Relaxed point defects in LaMo2SbO9 (C2/c)

Each is one defect in a periodic cell, named by the atoms that it adds and removes. Nearby atoms may have rearranged, and its site needn't be the most stable one. Unless it was free, the lattice is the bulk crystal's, which may come from another functional.

N in place of one O atom (La4Mo8NO35Sb4, charge +1), loosely relaxed in r2SCAN:
52
Lattice="-6.608 -7.3176 0.0087 -6.608 7.3176 0.0087 6.0609 0 -9.2061" pbc="T T T"
O 0.875 4.823 -9.077
Sb 1.007 0.206 -8.839
O -2.053 4.302 -8.706
Mo -5.26 1.374 -8.535
O -3.458 1.358 -8.506
O 4.526 -0.196 -8.385
O -0.883 0.822 -8.274
O -3.665 -3.936 -7.74
Mo -5.095 -2.994 -7.542
O 0.924 -1.255 -7.495
La -2.042 -5.561 -6.884
La -2.061 2.625 -6.918
N -6.068 0.93 -6.818
O -4.41 3.483 -6.809
O 0.297 3.36 -6.737
O -0.632 -3.508 -6.525
O -4.537 -1.581 -6.503
Mo 0.916 -2.711 -6.399
O 2.194 1.267 -6.119
O -8.888 -0.418 -5.677
O -3.281 0.854 -5.604
Sb -5.056 -0.066 -5.424
O -0.676 1.339 -5.214
O -2.097 4.218 -5.018
Mo 1.099 1.618 -4.795
O -5.429 5.147 -4.752
O -1.757 -5.128 -4.44
Mo -8.362 -1.486 -4.444
O -6.519 -1.06 -4.365
Sb -2.09 -0.04 -4.237
O -5.119 -4.124 -4.102
O -4.108 -0.63 -3.784
O 1.346 0.444 -3.537
O -9.312 -1.136 -3.01
O -2.205 1.403 -2.9
Mo -8.106 2.743 -2.793
O -6.574 3.557 -2.688
O -7.368 -3.27 -2.435
La -5.072 -2.45 -2.355
O -2.784 -3.463 -2.336
La -5.094 5.587 -2.283
Mo -1.967 2.885 -1.846
O -3.492 3.713 -1.758
O -0.829 -1.223 -1.721
O -8.058 1.287 -1.71
O -6.214 -0.755 -0.955
O -3.611 -1.292 -0.704
O -11.633 0.123 -0.497
Sb -8.111 -0.159 -0.35
O -8.089 -4.976 -0.277
Mo -1.846 -1.483 -0.302
O -5.319 -4.472 -0.011

N in place of one O atom (La4Mo8NO35Sb4, charge +3, atomic moments summing to 1.5 μB), loosely relaxed in r2SCAN:
52
Lattice="-6.608 -7.3176 0.0087 -6.608 7.3176 0.0087 6.0609 0 -9.2061" pbc="T T T"
O 1.366 4.998 -9.044
Mo -5.303 1.63 -8.903
O -2.103 4.239 -8.618
O -3.468 1.375 -8.527
O 4.24 -0.315 -8.27
Sb 1.055 0.82 -8.17
O -0.933 0.805 -8.136
O 0.986 -1.131 -7.631
O -6.378 1.288 -7.556
Mo -5.129 -2.855 -7.391
O 0.347 3.076 -7.162
O -3.542 -3.487 -7.131
O -4.504 3.471 -7.032
La -2.002 -5.417 -6.859
La -2.19 2.633 -6.723
O -0.629 -3.345 -6.584
Mo 0.944 -2.609 -6.523
O -5.414 -1.418 -6.315
O 2.03 0.981 -6.332
O -3.268 0.668 -5.55
O -8.487 -0.161 -5.468
O -0.668 1.335 -5.16
O -2.074 4.342 -5.085
Sb -5.183 0.06 -4.965
O 1.292 -2.123 -4.893
Mo 1.074 1.463 -4.843
O -1.871 -4.966 -4.381
O -5.014 -4.237 -4.4
Mo -8.342 -1.431 -4.294
Sb -2.146 -0.352 -4.252
O -4 -1.084 -3.833
O -6.626 -1.306 -3.724
O 1.379 0.392 -3.548
O -9.419 -1.15 -2.93
O -2.31 0.988 -2.77
Mo -8.07 2.769 -2.741
O -6.544 3.576 -2.732
La -5.155 -2.877 -2.55
O -7.4 -3.805 -2.412
La -5.029 5.475 -2.31
O -2.696 -3.442 -2.137
O -3.603 3.479 -2.048
Mo -2.147 2.557 -1.833
O -7.918 1.256 -1.683
O -0.683 -1.262 -1.45
O -4.769 -0.566 -1.087
N -3.695 -1.175 -1.019
O -11.538 0.362 -0.842
O -5.159 -4.176 -0.489
Mo -1.876 -1.572 -0.23
Sb -8.32 0.04 -0.195
O -1.92 2.225 -0.132

N in place of one O atom (La4Mo8NO35Sb4, atomic moments summing to 0.7 μB), relaxed in r2SCAN:
52
Lattice="-6.608 -7.3176 0.0087 -6.608 7.3176 0.0087 6.0609 0 -9.2061" pbc="T T T"
O 1.223 4.999 -9.035
Sb 1.008 0.186 -8.856
Mo -5.255 1.573 -8.92
O -2.018 4.23 -8.723
O -3.482 1.342 -8.552
O 4.457 -0.299 -8.311
O -0.891 0.828 -8.297
O -6.335 1.297 -7.55
Mo -5.071 -2.716 -7.359
O 1.017 -1.165 -7.413
O -3.519 -3.482 -7.216
O -4.395 3.438 -7.021
La -2.092 -5.552 -6.907
La -2.045 2.573 -6.912
O 0.313 3.474 -6.817
N -0.554 -3.512 -6.559
Mo 1.048 -2.71 -6.404
O -5.062 -1.176 -6.38
O 2.195 1.266 -6.239
O -8.569 -0.278 -5.481
O -3.22 0.84 -5.503
O -0.623 1.353 -5.239
O -2.105 4.251 -5.108
Sb -5.113 0.199 -4.94
Mo 1.145 1.55 -4.851
O -5.369 4.963 -4.698
O -1.748 -4.932 -4.479
Mo -8.304 -1.541 -4.324
Sb -2.041 -0.172 -4.253
O -5.061 -4.234 -4.082
O -6.536 -1.341 -3.944
O -3.936 -0.816 -3.694
O 1.406 0.287 -3.69
O -9.359 -1.254 -2.937
O -2.099 1.2 -2.81
Mo -8.077 2.748 -2.785
O -6.528 3.512 -2.606
O -7.459 -3.46 -2.36
O -2.702 -3.448 -2.256
La -5.086 -2.561 -2.3
La -5.076 5.539 -2.254
O -3.63 3.502 -1.959
O -8.081 1.205 -1.807
Mo -2.079 2.733 -1.819
O -0.81 -1.246 -1.663
O -6.238 -0.823 -0.902
O -11.579 0.305 -0.868
O -3.629 -1.338 -0.669
O -5.095 -4.22 -0.51
Sb -8.133 -0.167 -0.351
Mo -1.866 -1.548 -0.279
O -8.375 -4.989 -0.145

N in place of one O atom (La4Mo8NO35Sb4, charge +2, atomic moments summing to 0.7 μB), loosely relaxed in r2SCAN:
52
Lattice="-6.608 -7.3176 0.0087 -6.608 7.3176 0.0087 6.0609 0 -9.2061" pbc="T T T"
O -5.229 -2.048 -9.131
Sb 1.072 0.197 -8.974
O -3.445 1.337 -8.725
O -2.215 4.174 -8.662
O -6.268 0.572 -8.608
Mo -5.025 2.069 -8.601
O -0.834 0.81 -8.415
O 4.345 -0.331 -8.265
O 0.939 -1.261 -7.561
Mo -5.033 -2.589 -7.474
N -6.391 1.198 -7.433
O -3.561 -3.496 -7.318
O -4.599 3.263 -7.119
O 0.269 3.655 -7.037
La -2.317 -5.552 -6.888
La -1.884 2.543 -6.9
O -0.695 -3.388 -6.6
Mo 0.865 -2.701 -6.506
O -4.943 -1.125 -6.402
O 2.12 1.078 -6.153
O -8.64 -0.28 -5.48
O -3.188 0.909 -5.493
O -0.566 1.368 -5.166
O -2.135 4.238 -5.201
Sb -5.102 0.233 -4.949
O -5.363 5.034 -4.877
Mo 1.181 1.433 -4.703
O -1.85 -4.964 -4.541
Mo -8.317 -1.571 -4.381
Sb -2.041 -0.158 -4.247
O -4.962 -4.314 -4.089
O -6.531 -1.345 -4.058
O -3.933 -0.761 -3.699
O 1.38 0.233 -3.447
O -9.351 -1.35 -2.961
Mo -8.089 2.703 -2.869
O -6.498 3.416 -2.776
O -2.019 1.141 -2.741
La -5.04 -2.518 -2.468
O -7.407 -3.49 -2.408
O -2.658 -3.467 -2.272
La -5.055 5.31 -2.34
O -8.073 1.146 -1.921
O -3.567 3.404 -1.858
Mo -1.978 2.692 -1.78
O -0.684 -1.341 -1.523
O -6.15 -0.786 -1.056
O -3.624 -1.33 -0.75
O -5.09 -4.202 -0.609
Sb -8.02 -0.244 -0.495
Mo -1.884 -1.58 -0.252
O -8.186 -4.993 -0.114

N in place of one O atom (La8Mo16NO71Sb8, charge -1), loosely relaxed in r2SCAN:
104
Lattice="-0.5471 7.3176 -9.1974 -0.5471 -7.3176 -9.1974 -13.216 0 0.0174" pbc="T T T"
Sb -6.024 0.097 -18.104
O -2.661 -0.205 -17.478
O -13.452 1.28 -16.723
O -6.222 -1.183 -16.554
La -2.592 1.782 -16.115
O -12.204 -1.183 -15.573
O -4.916 1.271 -15.406
O -2.498 -0.308 -14.702
O -10.362 0.821 -14.697
O -7.767 1.343 -14.429
O -2.625 -3.089 -14.289
Sb -12.262 0.192 -14.132
Mo -5.993 1.543 -14.04
O -5.935 -2.334 -13.923
O -2.222 2.245 -13.672
Mo -2.232 -1.552 -13.53
Sb -9.175 -0.173 -13.441
O -5.615 3.079 -13.283
O -13.677 -1.333 -13.133
O -11.079 -0.812 -12.878
O -5.741 0.283 -12.873
O -3.299 -1.26 -12.152
Mo -8.644 -4.594 -11.961
O -9.249 1.196 -11.996
Mo -2.003 2.67 -11.996
O -7.089 -3.834 -11.798
O -13.683 3.464 -11.78
O -1.394 -3.43 -11.572
La -12.236 -2.565 -11.488
La -5.636 -1.806 -11.498
O -3.284 3.759 -11.538
O -8.009 3.857 -11.542
La -5.601 4.766 -11.471
O -9.873 -3.462 -11.422
O -4.18 -3.809 -11.185
O -10.793 3.498 -11.161
Mo -2.622 -4.563 -11.035
O -2.011 1.145 -10.987
Mo -9.242 2.735 -11.006
O -7.973 -1.259 -10.836
O -13.399 -0.843 -10.073
O -5.535 0.26 -10.092
O -6.792 6.49 -10.115
O -10.798 -1.337 -9.837
N -4.15 5.989 -9.816
O -12.269 -4.222 -9.696
O -5.68 3.052 -9.708
Mo -9.03 -1.537 -9.45
Sb -2.082 -0.202 -9.53
O -2.321 -4.95 -9.367
Mo -2.402 5.82 -9.442
O -8.948 2.332 -9.335
O -5.349 -2.33 -9.043
O -11.962 4.998 -9.035
Mo -11.87 -5.759 -8.928
Mo -5.277 1.528 -8.937
Sb -12.223 0.184 -8.835
O -8.634 -3.068 -8.683
O -2.035 4.236 -8.671
O -3.505 1.335 -8.558
O -10.113 -5.947 -8.539
O -7.494 -6.505 -8.275
O -8.774 -0.272 -8.292
O -0.902 0.815 -8.288
O -6.33 1.253 -7.545
Mo -5.05 -2.726 -7.373
O -12.255 -1.182 -7.389
Mo -11.666 4.601 -7.366
O -3.497 -3.487 -7.217
O -10.114 3.836 -7.21
La -8.634 -4.772 -6.915
O -11.019 -3.844 -6.942
La -8.665 1.808 -6.884
La -2.065 2.614 -6.941
O -4.443 3.467 -6.938
O -6.279 -3.85 -6.828
O -12.891 3.473 -6.824
O -0.591 -3.482 -6.596
O -7.231 3.832 -6.583
Mo -12.255 -2.724 -6.407
O -5.044 -1.187 -6.392
Mo -5.675 4.593 -6.403
O -11.003 1.275 -6.241
O -8.55 -0.279 -5.504
O -3.217 0.833 -5.51
O -0.607 1.365 -5.27
O -8.672 -3.081 -5.116
Sb -5.108 0.193 -4.95
Mo -12.064 1.558 -4.856
O -11.975 -2.331 -4.733
O -8.391 2.329 -4.437
Mo -8.295 -1.545 -4.341
Sb -2.026 -0.171 -4.254
O -11.671 3.092 -4.083
O -6.526 -1.341 -3.946
O -3.922 -0.808 -3.7
O -11.816 0.294 -3.695
O -9.368 -1.273 -2.971
O -2.079 1.231 -2.836
La -11.749 -1.786 -2.281
O -8.097 1.195 -1.781
O -0.835 -1.263 -1.72
O -11.587 0.294 -0.888
Sb -8.093 -0.18 -0.314

Sn in place of one Sb atom (La4Mo8O36Sb3Sn, charge +1), loosely relaxed in r2SCAN:
52
Lattice="-6.608 -7.3176 0.0087 -6.608 7.3176 0.0087 6.0609 0 -9.2061" pbc="T T T"
O -2.035 -4.752 -9.181
O -1.935 4.409 -9.048
O 1.003 4.972 -8.985
Mo -5.332 1.48 -8.922
O 4.543 -0.181 -8.764
Sb 0.947 0.208 -8.846
O -3.563 1.303 -8.533
O -0.946 0.806 -8.28
O 0.894 -1.222 -7.468
O -6.341 1.263 -7.491
Mo -5.197 -2.821 -7.361
O -3.67 -3.642 -7.315
La -2.054 -5.543 -6.865
La -2.119 2.509 -6.884
O -4.404 3.511 -6.904
O 0.177 3.366 -6.791
O -0.604 -3.5 -6.52
Mo 0.933 -2.701 -6.41
O -5.013 -1.29 -6.375
O 2.189 1.17 -6.201
O -8.529 -0.402 -5.612
O -3.135 0.781 -5.438
O -2.065 4.138 -5.089
Sb -5.034 0.098 -4.967
O -0.563 0.932 -4.938
Mo 1.231 1.426 -4.751
O -5.413 5.122 -4.746
O -1.76 -5.045 -4.43
Mo -8.264 -1.612 -4.385
O -5.122 -4.276 -4.127
O -6.499 -1.387 -3.991
Sn -2.059 0.017 -3.867
O -3.846 -0.933 -3.689
O 1.792 0.35 -3.538
O -9.316 -1.289 -3.009
Mo -8.079 2.739 -2.767
O -6.519 3.499 -2.619
O -2.306 1.403 -2.486
O -7.452 -3.355 -2.359
O -1.081 -1.079 -2.362
O -2.707 -3.418 -2.297
La -5.111 -2.611 -2.302
La -5.035 5.517 -2.299
O -8.114 1.241 -1.736
Mo -2.031 2.941 -1.587
O -3.57 3.743 -1.587
O -6.26 -0.789 -0.927
O -11.726 0.182 -0.824
O -3.678 -1.352 -0.682
Mo -1.893 -1.457 -0.646
O -5.119 -4.316 -0.538
Sb -8.167 -0.2 -0.366

Sn in place of one Sb atom (La8Mo16O72Sb7Sn, charge -1), loosely relaxed in r2SCAN:
104
Lattice="-0.5471 7.3176 -9.1974 -0.5471 -7.3176 -9.1974 -13.216 0 0.0174" pbc="T T T"
Sb -6.146 0.174 -18.036
O -2.744 -0.295 -17.42
O -13.48 1.258 -16.731
O -6.214 -1.189 -16.579
La -2.609 1.817 -16.093
O -12.2 -1.178 -15.573
O -4.941 1.253 -15.424
O -2.489 -0.267 -14.665
O -10.365 0.818 -14.684
O -7.771 1.327 -14.426
O -2.633 -3.061 -14.293
Sb -12.267 0.182 -14.123
Mo -6 1.523 -14.038
O -5.91 -2.337 -13.926
O -2.34 2.332 -13.632
Mo -2.232 -1.538 -13.517
Sb -9.189 -0.192 -13.431
O -5.611 3.052 -13.265
O -13.674 -1.335 -13.127
O -11.087 -0.822 -12.87
O -5.744 0.256 -12.884
O -3.29 -1.257 -12.13
Mo -8.645 -4.599 -11.956
O -9.249 1.174 -11.986
Mo -2.034 2.726 -11.965
O -7.092 -3.837 -11.801
O -13.695 3.487 -11.794
O -1.378 -3.451 -11.545
La -12.252 -2.583 -11.482
La -5.614 -1.835 -11.469
O -8.014 3.83 -11.527
La -5.639 4.767 -11.511
O -9.868 -3.467 -11.415
O -3.264 3.843 -11.411
O -4.182 -3.837 -11.172
O -10.8 3.478 -11.158
Mo -2.612 -4.592 -10.993
O -2.019 1.185 -10.983
Mo -9.249 2.713 -10.997
O -7.966 -1.276 -10.831
O -1.345 6.022 -10.738
O -13.397 -0.823 -10.082
O -5.515 0.273 -10.107
O -6.794 6.491 -10.082
O -10.795 -1.347 -9.837
O -4.204 5.959 -9.809
O -12.252 -4.239 -9.68
O -5.649 3.072 -9.71
Sb -2.082 -0.186 -9.534
Mo -9.028 -1.553 -9.448
Mo -2.438 5.756 -9.385
O -2.323 -4.986 -9.306
O -8.957 2.312 -9.327
O -5.359 -2.326 -9.023
O -11.944 5.007 -9.042
Mo -11.87 -5.775 -8.914
Mo -5.261 1.539 -8.947
Sb -12.217 0.178 -8.827
O -8.639 -3.087 -8.677
O -3.491 1.344 -8.555
O -2.071 4.222 -8.617
O -10.102 -5.983 -8.523
O -7.505 -6.506 -8.273
O -8.769 -0.291 -8.289
O -0.896 0.812 -8.281
O -6.326 1.269 -7.568
O -12.251 -1.201 -7.389
Mo -11.656 4.605 -7.371
Mo -5.071 -2.722 -7.347
O -3.512 -3.472 -7.173
O -10.105 3.836 -7.21
O -11.027 -3.868 -6.961
La -8.656 -4.751 -6.879
La -8.655 1.791 -6.883
O -4.439 3.459 -6.939
O -6.299 -3.861 -6.813
La -2.068 2.515 -6.828
O -12.896 3.492 -6.848
O -0.58 -3.503 -6.565
O -7.218 3.831 -6.558
Mo -12.244 -2.737 -6.402
O -5.091 -1.194 -6.371
Mo -5.661 4.588 -6.399
O -10.969 1.274 -6.257
O -8.59 -0.284 -5.49
O -3.205 0.817 -5.52
O -0.521 1.391 -5.277
O -8.709 -3.098 -5.094
Sb -5.017 0.218 -4.923
Mo -12.006 1.553 -4.847
O -11.91 -2.367 -4.735
O -8.396 2.326 -4.429
Mo -8.331 -1.551 -4.328
Sn -1.936 -0.334 -4.223
O -11.619 3.095 -4.077
O -6.591 -1.373 -3.921
O -3.984 -0.864 -3.654
O -11.758 0.276 -3.69
O -9.37 -1.277 -2.922
O -2.036 1.224 -2.752
La -11.709 -1.79 -2.293
O -8.095 1.186 -1.766
O -11.575 0.288 -0.885
Sb -8.143 -0.191 -0.325

Sn in place of one Sb atom (La8Mo16O72Sb7Sn, atomic moments summing to 0.7 μB), relaxed in r2SCAN:
104
Lattice="-0.5471 7.3176 -9.1974 -0.5471 -7.3176 -9.1974 -13.216 0 0.0174" pbc="T T T"
Sb -6.161 0.188 -18.044
O -2.696 -0.262 -17.553
O -13.48 1.262 -16.723
O -6.211 -1.187 -16.603
La -2.61 1.802 -16.084
O -12.221 -1.213 -15.565
O -4.947 1.254 -15.43
O -2.49 -0.301 -14.718
O -10.374 0.809 -14.692
O -7.778 1.335 -14.434
O -2.62 -3.094 -14.297
Sb -12.274 0.176 -14.132
Mo -6.008 1.534 -14.046
O -5.905 -2.33 -13.947
O -2.335 2.316 -13.637
Mo -2.237 -1.551 -13.541
Sb -9.19 -0.192 -13.437
O -5.616 3.067 -13.278
O -13.686 -1.344 -13.132
O -11.091 -0.824 -12.875
O -5.755 0.273 -12.885
O -3.3 -1.257 -12.165
Mo -8.65 -4.591 -11.966
O -9.248 1.179 -11.99
Mo -2.036 2.718 -11.969
O -7.095 -3.831 -11.81
O -13.696 3.475 -11.797
O -1.386 -3.4 -11.513
La -12.244 -2.565 -11.475
La -5.637 -1.811 -11.487
O -8.009 3.839 -11.538
La -5.637 4.744 -11.499
La -12.237 5.492 -11.467
O -9.877 -3.461 -11.428
O -3.265 3.846 -11.43
O -10.793 3.474 -11.154
O -4.179 -3.795 -11.128
O -2.03 1.183 -10.984
Mo -9.238 2.713 -11
Mo -2.61 -4.528 -10.946
O -7.977 -1.268 -10.824
O -13.398 -0.813 -10.083
O -5.528 0.278 -10.097
O -6.793 6.499 -10.1
O -4.194 5.976 -9.853
O -10.805 -1.34 -9.829
O -12.262 -4.254 -9.692
O -5.663 3.074 -9.708
Sb -2.085 -0.187 -9.541
Mo -2.421 5.784 -9.5
Mo -9.036 -1.543 -9.439
O -2.309 -4.906 -9.269
O -8.944 2.317 -9.33
O -5.367 -2.331 -9.036
O -11.984 4.96 -9.018
Mo -11.881 -5.787 -8.917
Mo -5.269 1.543 -8.941
Sb -12.218 0.188 -8.828
O -8.652 -3.078 -8.672
O -2.027 4.261 -8.713
O -3.498 1.352 -8.561
O -10.112 -5.982 -8.529
O -7.512 -6.497 -8.286
O -8.777 -0.283 -8.277
O -0.905 0.821 -8.288
O -6.321 1.268 -7.548
Mo -5.079 -2.731 -7.365
O -12.276 -1.19 -7.388
Mo -11.685 4.566 -7.348
O -3.523 -3.48 -7.187
O -10.13 3.808 -7.197
O -4.425 3.474 -6.968
La -8.67 -4.75 -6.882
O -11.045 -3.853 -6.932
La -8.652 1.796 -6.884
La -2.069 2.573 -6.908
O -6.305 -3.869 -6.83
O -12.91 3.431 -6.801
O -0.609 -3.486 -6.566
O -7.21 3.83 -6.574
Mo -12.273 -2.723 -6.396
O -5.091 -1.189 -6.393
Mo -5.657 4.595 -6.419
O -10.998 1.25 -6.208
O -3.268 0.869 -5.552
O -8.559 -0.283 -5.486
O -0.616 1.266 -5.226
O -8.701 -3.086 -5.095
Sb -5.098 0.186 -4.957
Mo -12.049 1.516 -4.824
O -11.988 -2.313 -4.725
O -8.399 2.329 -4.438
Mo -8.307 -1.552 -4.327
Sn -2.04 -0.072 -4.214
O -11.69 3.057 -4.068
O -6.545 -1.368 -3.936
O -3.926 -0.845 -3.71
O -11.759 0.273 -3.659
O -9.361 -1.278 -2.935
O -2.039 1.251 -2.691
O -8.101 1.191 -1.78
O -0.837 -1.263 -1.719
O -11.596 0.259 -0.871
Sb -8.147 -0.186 -0.34

Ca in place of one La atom (CaLa3Mo8O36Sb4, charge +1), loosely relaxed in r2SCAN:
52
Lattice="-6.608 -7.3176 0.0087 -6.608 7.3176 0.0087 6.0609 0 -9.2061" pbc="T T T"
Mo -5.197 1.589 -9.023
O 1.341 4.969 -9.019
O -1.965 4.294 -8.672
O -3.395 1.404 -8.626
Sb 0.88 -0.154 -8.446
O -0.801 0.862 -8.282
O 4.74 -0.327 -8.172
O -6.223 1.202 -7.677
Mo -4.99 -2.84 -7.36
O -3.458 -3.621 -7.203
O 0.421 -1.537 -7.216
O 1.826 0.912 -7.076
O -4.412 3.379 -7.053
Ca -1.923 -5.546 -7.039
La -2.066 2.636 -6.878
O 0.374 3.295 -6.889
O -5.014 -1.341 -6.322
Mo 0.964 -3.012 -6.227
O -0.432 -3.989 -6.072
O -3.214 0.781 -5.547
O -8.626 -0.024 -5.428
O -0.661 1.369 -5.254
Mo 1.115 1.5 -5.302
O -2.102 4.455 -5.27
Sb -5.136 0.163 -5.023
O -5.046 4.793 -4.67
O -4.998 -4.385 -4.451
Mo -8.357 -1.373 -4.384
O -2.19 -4.76 -4.238
Sb -2.094 -0.216 -4.239
O 1.522 0.22 -4.243
O -6.589 -1.275 -3.948
O -3.982 -0.814 -3.686
O -9.374 -1.2 -2.945
O -2.152 1.195 -2.851
O -6.691 3.741 -2.769
Mo -8.236 2.948 -2.675
O -7.4 -3.529 -2.376
La -5.147 -2.558 -2.345
La -5.04 5.517 -2.273
O -2.793 -3.205 -1.972
O -3.602 3.521 -1.94
O -7.964 1.359 -1.768
Mo -2.064 2.703 -1.828
O -0.817 -1.144 -1.551
O -11.443 0.359 -1.045
O -6.163 -0.777 -0.828
O -5.12 -4.183 -0.533
Sb -8.143 -0.041 -0.413
O -8.367 -5.078 -0.178
O -3.685 -0.992 -0.225
Mo -1.811 -1.454 -0.142

Ca in place of one La atom (CaLa3Mo8O36Sb4, atomic moments summing to 0.8 μB), loosely relaxed in r2SCAN:
52
Lattice="-6.608 -7.3176 0.0087 -6.608 7.3176 0.0087 6.0609 0 -9.2061" pbc="T T T"
Mo -5.226 1.545 -8.962
O 1.285 4.982 -9.044
Sb 1.026 0.071 -8.661
O -2.007 4.26 -8.676
O -3.432 1.31 -8.555
O 4.513 -0.29 -8.271
O -0.817 0.855 -8.247
O -6.31 1.234 -7.636
Mo -5.033 -2.763 -7.366
O 0.733 -1.38 -7.413
O -3.503 -3.541 -7.207
O -4.441 3.349 -6.995
Ca -2.04 -5.537 -6.926
La -2.062 2.612 -6.868
O 0.324 3.428 -6.839
O 1.981 1.081 -6.642
O -0.572 -3.686 -6.355
Mo 0.942 -2.878 -6.366
O -5.02 -1.226 -6.369
O -8.561 -0.2 -5.49
O -3.222 0.829 -5.493
O -0.647 1.379 -5.222
Mo 1.148 1.511 -5.069
O -2.121 4.312 -5.136
Sb -5.129 0.181 -4.974
O -5.219 4.93 -4.752
O -1.992 -4.982 -4.41
Mo -8.325 -1.472 -4.352
O -4.983 -4.31 -4.269
Sb -2.063 -0.183 -4.228
O -6.552 -1.342 -3.944
O 1.459 0.25 -3.929
O -3.956 -0.817 -3.687
O -9.357 -1.196 -2.938
O -2.123 1.184 -2.792
Mo -8.162 2.807 -2.807
O -6.596 3.563 -2.797
O -7.411 -3.505 -2.295
La -5.095 -2.582 -2.328
La -5.064 5.525 -2.307
O -2.733 -3.332 -2.211
O -3.624 3.519 -1.974
O -8.052 1.303 -1.757
Mo -2.084 2.717 -1.793
O -0.785 -1.223 -1.614
O -11.511 0.306 -0.96
O -6.182 -0.71 -0.908
O -5.057 -4.224 -0.523
O -3.665 -1.245 -0.523
Sb -8.085 -0.079 -0.358
Mo -1.838 -1.512 -0.226
O -8.456 -5.034 -0.128

Ca in place of one La atom (CaLa3Mo8O36Sb4, charge +2, atomic moments summing to 0.8 μB), loosely relaxed in r2SCAN:
52
Lattice="-6.608 -7.3176 0.0087 -6.608 7.3176 0.0087 6.0609 0 -9.2061" pbc="T T T"
Mo -5.315 1.416 -8.982
O 0.94 4.82 -8.914
Sb 0.898 0.304 -8.831
O -1.951 4.383 -8.79
O -3.585 1.324 -8.498
O 4.418 -0.179 -8.359
O -0.945 1.03 -8.438
O -6.341 1.177 -7.568
O -3.569 -3.644 -7.43
Mo -5.112 -2.9 -7.325
O 0.807 -1.031 -7.343
Ca -2.23 2.801 -7.206
La -1.965 -5.487 -6.86
O -4.418 3.705 -6.922
O -0.612 -3.461 -6.677
O 0.413 3.192 -6.556
Mo 0.879 -2.603 -6.403
O -4.918 -1.374 -6.336
O 2.205 1.201 -5.956
O -1.094 1.595 -5.646
O -8.382 -0.26 -5.498
O -2.015 0.481 -5.487
O -1.956 4.33 -5.279
Mo 0.834 1.739 -5.054
Sb -5.063 -0.066 -4.859
O -5.561 5.045 -4.669
O -1.623 -4.95 -4.463
Mo -8.233 -1.562 -4.37
O -5.221 -4.34 -3.976
O 0.329 0.372 -3.963
O -6.365 -1.272 -3.935
O -3.68 -0.903 -3.704
Sb -1.677 -0.399 -3.685
O -9.474 -1.327 -3.137
O -2.108 1.27 -2.761
Mo -8.101 2.706 -2.75
O -7.515 -3.294 -2.502
O -6.542 3.42 -2.425
O -2.733 -3.452 -2.301
La -5.055 5.375 -2.281
La -5.1 -2.609 -2.169
O -0.932 -1.106 -1.85
O -8.261 1.134 -1.846
Mo -1.987 2.822 -1.786
O -3.576 3.52 -1.721
O -6.252 -0.793 -0.878
O -11.568 0.106 -0.926
O -5.136 -4.376 -0.582
O -3.652 -1.362 -0.592
Mo -1.902 -1.441 -0.292
Sb -8.175 -0.139 -0.306
O -8.056 -4.874 -0.185

Ca in place of one La atom (CaLa3Mo8O36Sb4, charge +3), loosely relaxed in r2SCAN:
52
Lattice="-6.608 -7.3176 0.0087 -6.608 7.3176 0.0087 6.0609 0 -9.2061" pbc="T T T"
Mo 4.421 -1.211 -9.183
O 0.796 4.709 -9.167
O -3.26 1.422 -8.605
Mo -5.044 1.483 -8.611
O -2.165 4.505 -8.55
Sb 0.968 -0.085 -8.374
O -0.716 0.881 -8.271
O -1.343 7.116 -8.049
O -3.668 -3.854 -7.661
Mo -5.196 -3.03 -7.598
O 0.697 -1.525 -7.161
O -4.382 3.262 -6.994
La -2.067 -5.493 -6.894
O -5.864 1.021 -6.899
O 1.727 1.023 -6.915
Ca -2.065 2.729 -6.898
O 0.247 3.273 -6.802
O -4.816 -1.52 -6.628
Mo 1.069 -3.035 -6.192
O -0.46 -3.855 -6.13
O -2.822 7.135 -5.73
O -3.426 0.903 -5.515
Sb -5.104 -0.075 -5.427
O -1.968 4.528 -5.263
O -0.873 1.432 -5.193
Mo 0.914 1.475 -5.193
Mo -8.559 -1.192 -4.618
O -6.798 -0.467 -4.579
O -4.933 4.707 -4.62
O -2.011 -5.139 -4.384
O -5.064 -4.446 -4.36
Sb -2.247 -0.076 -4.199
O 1.22 0.167 -4.12
O -4.219 -0.899 -3.862
O -9.36 -1.122 -3.06
O -6.76 3.738 -2.863
O -2.438 1.283 -2.798
Mo -8.175 2.744 -2.792
O -7.272 -3.598 -2.426
La -5.09 -2.75 -2.289
La -5.091 5.53 -2.292
O -2.901 -3.588 -2.164
O -7.758 1.276 -1.782
Mo -2.002 2.747 -1.788
O -3.407 3.753 -1.704
O -0.823 -1.124 -1.526
O -5.984 -0.907 -0.73
O -11.425 0.18 -0.482
Sb -7.952 -0.089 -0.388
O -8.159 -5.141 -0.198
O -5.107 -4.426 -0.239
O -3.411 -0.504 -0.033

Mg in place of one Sb atom (La4MgMo8O36Sb3, charge +1), loosely relaxed in r2SCAN:
52
Lattice="-6.608 -7.3176 0.0087 -6.608 7.3176 0.0087 6.0609 0 -9.2061" pbc="T T T"
O 0.788 4.778 -9.051
Mo -5.28 1.401 -9.005
Sb 0.963 0.235 -8.777
O -2.014 4.296 -8.675
O -3.526 1.285 -8.525
O 4.459 -0.205 -8.445
O -0.924 0.915 -8.328
O -6.377 1.21 -7.655
O -3.823 -3.961 -7.611
Mo -5.246 -2.994 -7.48
O 0.714 -1.153 -7.38
O -4.448 3.66 -7.075
La -2.047 -5.57 -6.911
La -2.247 2.519 -6.826
O 0.165 3.32 -6.698
O -0.668 -3.562 -6.608
O -4.764 -1.444 -6.544
Mo 0.843 -2.709 -6.445
O 2.054 1.106 -6.025
O -8.201 -0.347 -5.524
O -4.127 1.353 -5.497
O -0.911 1.151 -5.228
O -1.958 4.304 -5.092
Sb -4.594 -0.353 -4.975
Mo 0.851 1.443 -4.792
O -5.487 4.984 -4.752
O -1.8 -5.038 -4.474
Mo -8.092 -1.55 -4.284
O -5.344 -4.346 -4.009
O -6.102 -1.091 -3.999
O -3.269 -1.025 -3.814
O 0.878 0.18 -3.556
Mg -1.493 -0.067 -3.48
O -9.381 -1.149 -3.184
Mo -8.077 2.643 -2.793
O -1.83 1.591 -2.565
O -6.507 3.372 -2.622
O -7.406 -2.92 -2.513
La -5.089 5.401 -2.339
O -2.671 -3.548 -2.203
La -4.965 -2.621 -2.236
O -0.935 -1.247 -1.859
O -8.114 1.095 -1.835
Mo -1.827 3.117 -1.704
O -3.46 3.729 -1.689
O -6.186 -0.778 -0.889
O -11.497 0.033 -0.863
O -5.084 -4.444 -0.713
O -3.632 -1.402 -0.582
Mo -1.859 -1.544 -0.319
Sb -8.102 -0.203 -0.334
O -7.889 -4.516 -0.08
